Relaxed structures from a DFT study of the 180° domain wall on (11-20) in wurtzite Zn0.667Mg0.333O

They can include metastable forms and reference structures, such as a clean host or a free molecule. Learned potentials proposed many of the starting structures, and made any amorphous part.

The alloy with the wall at one place (Mg40O120Zn80), relaxed in r2SCAN+rVV10:
240
Lattice="10.3159 0 0 0 11.2189 0 0.0056 2.8067 24.432" pbc="T T T"
O 7.863 3.068 0.848
O 0.172 4.94 0.846
O 2.801 3.094 0.855
Mg 4.796 3.103 0.862
Zn 9.912 3.096 0.852
Zn 2.202 4.936 0.861
Zn 7.363 4.94 0.871
O 5.329 4.96 0.86
O 2.755 8.693 0.864
Zn 4.789 8.71 0.889
O 7.886 8.696 0.867
Zn 9.925 8.713 0.869
Zn 2.193 10.54 0.871
O 0.156 10.573 0.856
O 5.344 10.565 0.875
Mg 7.351 10.552 0.865
Mg 9.924 5.875 2.45
O 2.746 0.287 2.473
Mg 9.914 0.308 2.465
O 5.347 2.14 2.467
Zn 7.326 2.126 2.478
O 0.19 2.165 2.459
Zn 2.164 2.171 2.45
O 2.743 5.896 2.477
Zn 4.728 5.902 2.451
O 7.962 5.893 2.462
Mg 7.326 7.741 2.463
O 0.158 7.754 2.48
Zn 2.137 7.771 2.47
O 5.361 7.759 2.49
Zn 4.73 11.496 2.482
O 7.952 11.487 2.471
O 2.774 3.084 4.084
Zn 4.754 3.081 4.08
O 7.934 3.081 4.091
Zn 9.912 3.098 4.093
Zn 2.164 4.949 4.116
Zn 7.32 4.949 4.057
O 0.188 4.967 4.087
O 5.344 4.955 4.074
O 2.752 8.689 4.103
Mg 4.722 8.703 4.082
O 7.919 8.707 4.073
Mg 9.889 8.696 4.102
O 0.159 10.564 4.075
Zn 2.14 10.564 4.095
O 5.359 10.555 4.092
Mg 7.325 10.58 4.093
Zn 2.177 2.148 5.703
O 0.197 2.15 5.706
O 5.35 2.16 5.712
Zn 7.33 2.152 5.717
O 2.791 5.891 5.715
Mg 4.76 5.866 5.702
O 7.897 5.892 5.698
Zn 9.877 5.902 5.701
Mg 2.16 7.743 5.725
O 0.196 7.762 5.702
O 5.303 7.754 5.698
Zn 7.287 7.77 5.679
O 2.762 11.494 5.71
Zn 4.742 11.509 5.694
O 7.925 11.501 5.71
Zn 9.905 11.496 5.712
O 2.768 3.09 7.328
Zn 4.752 3.108 7.335
O 7.934 3.095 7.326
Zn 9.911 3.086 7.327
O 0.171 4.966 7.325
Zn 2.151 4.959 7.326
O 5.37 4.973 7.333
Mg 7.334 4.953 7.321
O 2.792 8.701 7.312
Mg 4.765 8.696 7.328
O 7.892 8.698 7.32
Zn 9.874 8.696 7.311
O 0.202 10.561 7.326
Mg 2.167 10.555 7.325
O 5.318 10.573 7.334
Zn 7.298 10.588 7.329
O 0.183 2.145 8.947
Zn 7.317 2.151 8.928
O 2.786 5.894 8.941
O 7.912 5.89 8.94
O 0.191 7.768 8.932
Zn 2.173 7.766 8.928
O 5.336 7.76 8.948
O 2.767 11.503 8.931
Mg 4.737 11.52 8.945
Mg 9.893 11.5 8.921
Zn 2.159 2.16 8.957
O 5.339 2.159 8.955
Mg 4.758 5.888 8.958
Zn 9.889 5.906 8.952
Zn 7.314 7.763 8.965
O 7.926 11.496 8.955
Zn 9.886 3.105 10.55
O 0.163 10.583 10.55
Zn 2.146 10.575 10.55
O 2.788 3.097 10.565
Mg 4.76 3.093 10.573
O 7.907 3.083 10.568
O 0.188 4.966 10.563
Zn 2.161 4.966 10.56
O 5.33 4.963 10.579
Zn 7.306 4.958 10.563
O 2.764 8.703 10.56
Zn 4.747 8.72 10.566
O 7.93 8.703 10.569
Zn 9.909 8.699 10.553
O 5.358 10.587 10.555
Mg 7.324 10.565 10.572
Mg 7.332 2.132 12.186
O 0.162 2.152 12.178
Zn 2.142 2.169 12.174
O 5.368 2.16 12.187
O 2.797 5.893 12.181
Mg 4.767 5.906 12.202
O 7.916 5.889 12.189
Zn 9.892 5.897 12.185
O 0.194 7.758 12.174
Zn 2.172 7.756 12.187
O 5.354 7.769 12.18
Zn 7.337 7.768 12.197
O 2.748 11.51 12.179
Zn 4.729 11.521 12.177
O 7.939 11.495 12.183
Mg 9.902 11.495 12.183
O 2.788 3.078 13.782
Mg 4.788 3.084 13.808
O 7.876 3.07 13.802
Zn 9.919 3.111 13.79
Zn 2.202 4.924 13.772
O 5.326 4.944 13.793
Zn 7.361 4.934 13.805
O 0.171 4.955 13.786
O 2.74 8.702 13.796
Zn 4.771 8.716 13.775
O 7.909 8.702 13.808
Zn 9.941 8.723 13.771
Mg 7.34 10.55 13.779
O 0.184 10.574 13.785
Mg 2.19 10.554 13.784
O 5.337 10.575 13.796
Zn 2.793 2.119 15.505
O 4.84 2.136 15.516
Zn 7.957 2.141 15.536
O 9.986 2.15 15.5
Zn 0.231 5.899 15.511
O 2.253 5.878 15.49
Zn 5.385 5.9 15.501
O 7.42 5.902 15.506
Mg 2.818 7.723 15.486
Mg 8.005 7.743 15.509
O 4.82 7.758 15.503
O 10.003 7.762 15.501
Mg 0.216 11.512 15.504
O 2.219 11.492 15.508
Zn 5.407 11.509 15.542
O 7.455 11.484 15.499
Zn 0.258 3.1 17.097
O 2.236 3.079 17.112
Zn 5.406 3.081 17.13
O 7.387 3.086 17.136
Zn 2.834 4.945 17.095
O 4.813 4.956 17.116
Zn 7.985 4.953 17.108
O 9.964 4.961 17.117
Zn 0.291 8.695 17.114
O 2.27 8.697 17.09
Mg 5.425 8.694 17.1
O 7.389 8.691 17.102
Mg 2.841 10.571 17.108
O 4.808 10.554 17.126
Zn 8.026 10.551 17.129
O 10.008 10.569 17.128
Mg 2.833 2.161 18.734
Zn 0.264 5.893 18.735
O 2.242 5.888 18.73
Zn 5.409 5.909 18.735
O 7.391 5.9 18.728
Zn 2.848 7.761 18.72
O 4.829 7.78 18.729
Zn 8.004 7.773 18.74
O 9.984 7.768 18.736
O 2.246 11.51 18.726
Mg 5.431 11.523 18.714
O 7.402 11.499 18.741
O 4.796 13.37 18.748
Zn 8.029 13.368 18.746
O 10.006 13.36 18.73
Mg 0.279 11.489 18.755
Zn 0.268 3.1 20.347
Mg 5.418 3.097 20.34
Zn 8.004 4.952 20.332
Zn 2.872 10.573 20.335
O 4.854 10.561 20.33
O 2.249 3.094 20.351
O 7.386 3.085 20.351
Zn 2.846 4.97 20.366
O 4.822 4.963 20.356
O 9.98 4.963 20.356
Zn 0.285 8.714 20.354
O 2.267 8.694 20.358
Mg 5.418 8.681 20.364
O 7.383 8.708 20.353
Mg 8.001 10.566 20.359
O 9.965 10.57 20.355
Mg 0.254 5.88 21.981
O 2.216 5.902 21.982
Zn 5.438 5.909 21.974
O 7.419 5.894 21.962
Mg 2.837 7.756 21.987
O 4.795 7.763 21.972
Zn 8.014 7.766 21.962
O 10 7.751 21.964
Zn 0.268 11.493 21.98
O 2.245 11.494 21.969
Zn 5.423 11.515 21.958
O 7.405 11.496 21.971
Zn 2.845 13.363 21.968
O 4.818 13.379 21.954
Zn 7.993 13.371 21.986
O 9.981 13.37 21.968
Zn 0.246 3.107 23.567
O 2.29 3.093 23.59
Mg 5.369 3.076 23.576
O 7.37 3.083 23.582
Mg 7.952 4.924 23.568
O 9.947 4.942 23.566
Zn 2.846 4.952 23.557
O 4.886 4.953 23.589
Zn 0.225 8.723 23.57
O 2.258 8.703 23.58
Zn 5.394 8.704 23.571
O 7.426 8.698 23.578
Zn 2.824 10.548 23.577
O 4.864 10.576 23.587
Mg 7.957 10.563 23.592
O 9.958 10.565 23.579
